Relaxed structures: P63/mcm Ta5N6(0001) on Pnma ScAlO3(110)

2 cells of Ta5N6(0001) on 1 of ScAlO3(110), with [11-20] along [001]; the film is strained by −0.9% and −4.8% in the plane and +2.2% along its normal. The learned potential PET-MAD placed the film on the substrate, for up to three pairs of terminations. DFT then relaxed up to 6 Å on each side of the interface, with the rest of the substrate held and the rest of the film rigid, and the same atoms of each slab alone.

The interface (18 Al, 36 N, 54 O, 18 Sc and 30 Ta atoms), relaxed in r2SCAN+rVV10:
156
Lattice="4.9255 0 0 0 8.8816 0 0 0 50.4" pbc="T T F"
O 2.222 8.846 7.35
Sc 2.658 1.879 7.534
O 4.632 1.795 7.696
O 3.269 3.928 7.968
Al 4.838 3.369 8.69
Al 2.444 7.834 8.72
O 1.549 2.369 9.185
O 0.601 4.911 9.323
Sc 0.146 0.689 9.418
O 3.297 6.521 9.527
O 0.899 7.657 9.589
Sc 2.523 4.582 9.744
O 3.107 0.279 9.809
O 4.035 2.71 10.189
Al 4.898 6.27 10.498
Al 2.482 1.861 10.771
O 0.993 0.883 11.277
O 1.874 3.455 11.528
Sc 2.352 7.919 11.481
O 3.973 5.014 11.634
O 1.473 6.071 11.717
O 4.327 7.622 11.872
Sc 4.834 3.153 12.059
O 3.418 1.281 12.251
Al 2.46 4.788 12.724
Al 4.923 0.325 12.779
O 1.522 8.266 13.334
Sc 0.104 6.443 13.527
O 0.585 1.919 13.64
O 3.404 3.487 13.799
O 0.941 4.528 13.845
O 3.048 6.096 14.004
Sc 2.567 1.573 14.117
O 3.984 8.63 14.31
Al 0 3.24 14.878
Al 2.463 7.68 14.878
O 0.941 6.73 15.446
Sc 2.359 4.907 15.639
O 1.878 0.383 15.752
O 3.984 1.951 15.912
O 1.522 2.992 15.957
O 4.34 4.56 16.116
Sc 4.822 0.036 16.229
O 3.404 7.094 16.423
Al 2.463 1.703 16.991
Al 0 6.144 16.991
O 1.522 5.194 17.558
Sc 0.104 3.37 17.751
O 0.585 7.729 17.865
O 3.404 0.415 18.024
O 0.941 1.456 18.069
O 3.048 3.023 18.229
Sc 2.567 7.382 18.342
O 3.984 5.558 18.535
Al 0 0.167 19.103
Al 2.463 4.608 19.103
O 0.941 3.658 19.67
Sc 2.359 1.834 19.864
O 1.878 6.193 19.977
O 3.984 7.76 20.136
O 1.522 8.802 20.182
O 4.34 1.488 20.341
Sc 4.822 5.846 20.454
O 3.404 4.022 20.647
Al 4.923 3.08 21.205
Al 2.469 7.502 21.216
O 1.502 2.102 21.774
Sc 0.114 0.268 21.918
O 0.586 4.644 22.076
O 3.454 6.249 22.256
O 0.958 7.274 22.289
O 3.074 8.838 22.459
Sc 2.558 4.364 22.594
O 3.946 2.453 22.75
Al 2.441 1.533 23.307
Al 0.058 5.959 23.424
O 0.951 0.596 23.829
Sc 2.481 7.596 24.048
O 1.837 3.121 24.246
O 1.697 5.697 24.222
O 4.036 4.626 24.316
Sc 4.776 2.731 24.57
O 4.378 7.279 24.634
O 3.409 0.833 24.983
Al 0.103 8.822 25.241
Al 2.557 4.575 25.426
O 1.653 8.039 26.03
O 0.573 1.52 26.256
O 3.422 3.103 26.301
Sc 2.384 1.077 26.908
Ta 2.251 6.866 27.622
Ta 4.735 2.799 27.739
N 3.911 1.278 28.653
N 1.506 2.658 28.745
N 3.886 7.051 28.659
N 1.538 8.562 28.667
N 1.458 5.614 28.799
N 3.968 4.182 28.851
Ta 0.667 1.147 30.044
Ta 3.15 8.608 30.029
Ta 3.091 2.693 30.111
Ta 0.706 4.171 30.137
Ta 3.133 5.597 30.109
Ta 0.624 7.15 30.051
N 3.949 1.198 31.428
N 3.94 7.121 31.43
N 1.49 8.593 31.412
N 1.464 2.639 31.46
N 3.945 4.144 31.489
N 1.477 5.673 31.463
Ta 2.297 1.162 32.695
Ta 4.745 2.676 32.708
Ta 4.745 5.63 32.723
Ta 2.296 7.141 32.673
N 0.641 1.21 33.993
N 3.105 2.658 33.992
N 0.621 4.152 33.985
N 3.104 5.651 33.993
N 0.643 7.099 33.992
N 3.083 8.593 33.985
Ta 3.935 1.163 35.342
Ta 1.472 2.703 35.344
Ta 3.881 4.154 35.343
Ta 1.472 5.604 35.342
Ta 3.935 7.144 35.344
Ta 1.418 8.595 35.343
N 0.642 1.211 36.695
N 3.105 2.656 36.693
N 0.62 4.154 36.7
N 3.105 5.651 36.695
N 0.643 7.097 36.693
N 3.083 8.595 36.7
Ta 2.293 1.186 38.019
Ta 4.756 2.673 38.016
Ta 4.756 5.627 38.019
Ta 2.293 7.113 38.016
N 3.955 1.204 39.32
N 1.474 2.666 39.318
N 3.954 4.148 39.311
N 1.492 5.644 39.32
N 3.937 7.107 39.318
N 1.492 8.589 39.311
Ta 3.093 2.687 40.647
Ta 0.63 7.128 40.647
Ta 0.677 1.149 40.662
Ta 0.699 4.181 40.662
Ta 3.139 5.589 40.662
Ta 3.162 8.622 40.662
N 3.952 1.241 42.033
N 1.452 2.666 42.032
N 3.97 4.111 42.036
N 1.49 5.682 42.033
N 3.915 7.107 42.032
N 1.507 8.552 42.036
Ta 4.755 2.67 42.981
Ta 2.292 7.11 42.981

The strained slab of P63/mcm Ta5N6(0001) alone (36 N and 30 Ta atoms), relaxed in r2SCAN+rVV10:
66
Lattice="4.9255 0 0 0 8.8816 0 0 0 28.8" pbc="T T F"
Ta 4.623 2.936 6.813
Ta 2.16 7.376 6.813
N 3.812 1.494 7.76
N 1.337 2.926 7.756
N 3.833 4.387 7.761
N 1.35 5.935 7.76
N 3.799 7.367 7.756
N 1.37 8.827 7.761
Ta 3.037 0.008 9.126
Ta 0.548 1.404 9.121
Ta 2.953 2.95 9.137
Ta 0.574 4.449 9.126
Ta 3.01 5.845 9.121
Ta 0.49 7.391 9.137
N 3.82 1.477 10.485
N 1.331 2.919 10.488
N 3.825 4.406 10.489
N 1.357 5.918 10.485
N 3.794 7.36 10.488
N 1.363 8.847 10.489
Ta 4.617 2.948 11.75
Ta 2.155 7.388 11.75
Ta 2.157 1.439 11.771
Ta 4.62 5.88 11.771
N 0.506 1.472 13.049
N 2.97 2.92 13.048
N 0.485 4.414 13.041
N 2.969 5.913 13.049
N 0.508 7.361 13.048
N 2.948 8.855 13.041
Ta 3.8 1.425 14.398
Ta 1.337 2.965 14.4
Ta 3.746 4.415 14.399
Ta 1.337 5.865 14.398
Ta 3.8 7.406 14.4
Ta 1.283 8.856 14.399
N 2.97 2.917 15.749
N 0.507 7.358 15.749
N 0.507 1.472 15.752
N 0.485 4.415 15.757
N 2.97 5.913 15.752
N 2.947 8.856 15.757
Ta 2.158 1.448 17.076
Ta 4.621 2.934 17.072
Ta 4.621 5.888 17.076
Ta 2.158 7.375 17.072
N 3.82 1.465 18.377
N 1.339 2.928 18.374
N 3.819 4.41 18.367
N 1.357 5.906 18.377
N 3.802 7.369 18.374
N 1.356 8.851 18.367
Ta 3.027 0.002 19.719
Ta 0.541 1.41 19.719
Ta 2.958 2.949 19.704
Ta 0.564 4.443 19.719
Ta 3.004 5.851 19.719
Ta 0.495 7.389 19.704
N 3.817 1.503 21.089
N 1.317 2.928 21.089
N 3.835 4.373 21.092
N 1.355 5.943 21.089
N 3.78 7.368 21.089
N 1.372 8.814 21.092
Ta 4.619 2.931 22.038
Ta 2.156 7.372 22.038

The interface (18 Al, 36 N, 54 O, 18 Sc and 30 Ta atoms), relaxed in r2SCAN+rVV10:
156
Lattice="4.9255 0 0 0 8.8816 0 0 0 50.4" pbc="T T F"
O 1.853 6.829 7.298
O 4.201 8.263 7.741
Sc 0.083 6.394 7.791
O 3.869 4.434 7.888
Al 2.651 7.757 8.55
Al 0.103 3.493 8.783
O 1.282 2.21 8.894
Sc 0.035 0.516 9.269
O 0.82 5.021 9.4
O 3.518 6.539 9.609
O 2.977 0.311 9.742
Sc 2.766 4.671 9.706
O 1.039 7.615 9.663
O 3.895 2.799 9.999
Al 2.361 1.868 10.563
Al 0.09 6.303 10.675
O 0.885 0.933 11.207
O 1.83 3.464 11.402
Sc 2.368 8.005 11.427
O 4.013 4.973 11.619
O 1.533 6.104 11.781
O 4.342 7.624 11.873
Sc 4.799 3.058 11.99
O 3.37 1.282 12.165
Al 4.916 0.327 12.742
Al 2.453 4.769 12.699
O 1.522 8.266 13.303
Sc 0.104 6.443 13.497
O 0.585 1.919 13.61
O 3.404 3.487 13.769
O 0.941 4.528 13.814
O 3.048 6.096 13.974
Sc 2.567 1.573 14.087
O 3.984 8.63 14.28
Al 0 3.24 14.848
Al 2.463 7.68 14.848
O 0.941 6.73 15.416
Sc 2.359 4.907 15.609
O 1.878 0.383 15.722
O 3.984 1.951 15.881
O 1.522 2.992 15.927
O 4.34 4.56 16.086
Sc 4.822 0.036 16.199
O 3.404 7.094 16.393
Al 2.463 1.703 16.96
Al 0 6.144 16.96
O 1.522 5.194 17.528
Sc 0.104 3.37 17.721
O 0.585 7.729 17.834
O 3.404 0.415 17.994
O 0.941 1.456 18.039
O 3.048 3.023 18.198
Sc 2.567 7.382 18.312
O 3.984 5.558 18.505
Al 0 0.167 19.073
Al 2.463 4.608 19.073
O 0.941 3.658 19.64
Sc 2.359 1.834 19.834
O 1.878 6.193 19.947
O 3.984 7.76 20.106
O 1.522 8.802 20.151
O 4.34 1.488 20.311
Sc 4.822 5.846 20.424
O 3.404 4.022 20.617
Al 0.011 3.075 21.181
Al 2.455 7.519 21.206
O 1.542 2.132 21.757
Sc 0.096 0.329 21.957
O 0.588 4.67 22.062
O 3.398 6.211 22.207
O 0.908 7.316 22.286
O 3.045 8.818 22.425
Sc 2.575 4.303 22.488
O 4.013 2.474 22.7
Al 2.525 1.538 23.322
Al 4.887 6.029 23.296
O 0.956 0.65 23.917
O 1.962 3.135 24.166
Sc 2.335 7.772 24.174
O 3.942 4.669 24.33
O 1.45 5.812 24.341
Sc 0.003 2.764 24.591
O 4.263 7.324 24.652
O 3.396 0.895 24.797
Al 2.323 4.568 25.288
Al 4.91 0.153 25.436
O 1.286 7.829 26.132
O 0.791 4.036 26.227
Sc 4.919 5.953 26.164
O 3.002 5.702 26.487
Ta 0.134 2.718 27.78
Ta 2.414 7.252 27.796
N 4.13 7.211 28.743
N 4.176 1.327 28.843
N 1.702 2.749 28.829
N 4.209 4.196 28.789
N 1.639 5.823 28.812
N 1.703 8.714 28.872
Ta 3.354 5.692 30.12
Ta 0.899 1.255 30.184
Ta 3.324 2.798 30.163
Ta 0.921 4.293 30.153
Ta 0.83 7.25 30.178
Ta 3.384 8.735 30.155
N 4.168 1.319 31.539
N 1.703 2.782 31.536
N 4.168 4.265 31.515
N 1.706 5.77 31.518
N 4.136 7.202 31.515
N 1.71 8.693 31.541
Ta 2.509 1.291 32.797
Ta 0.05 2.808 32.758
Ta 0.043 5.723 32.781
Ta 2.511 7.24 32.77
N 0.863 1.321 34.069
N 3.327 2.769 34.069
N 0.843 4.263 34.062
N 3.326 5.762 34.069
N 0.865 7.21 34.069
N 3.305 8.704 34.062
Ta 4.157 1.274 35.418
Ta 1.694 2.814 35.421
Ta 4.103 4.264 35.42
Ta 1.694 5.714 35.418
Ta 4.157 7.255 35.421
Ta 1.64 8.705 35.42
N 0.864 1.321 36.772
N 3.327 2.766 36.769
N 0.842 4.264 36.777
N 3.327 5.762 36.772
N 0.865 7.207 36.769
N 3.305 8.705 36.777
Ta 2.515 1.297 38.096
Ta 0.052 2.783 38.092
Ta 0.052 5.738 38.096
Ta 2.515 7.224 38.092
N 4.177 1.314 39.397
N 1.696 2.777 39.395
N 4.176 4.259 39.388
N 1.714 5.755 39.397
N 4.159 7.218 39.395
N 1.714 8.7 39.388
Ta 0.899 1.259 40.739
Ta 3.315 2.798 40.724
Ta 0.921 4.292 40.739
Ta 3.361 5.7 40.739
Ta 0.852 7.238 40.724
Ta 3.384 8.733 40.739
N 4.175 1.352 42.109
N 1.674 2.776 42.109
N 4.192 4.222 42.112
N 1.712 5.793 42.109
N 4.137 7.217 42.109
N 1.73 8.663 42.112
Ta 0.051 2.78 43.058
Ta 2.514 7.221 43.058
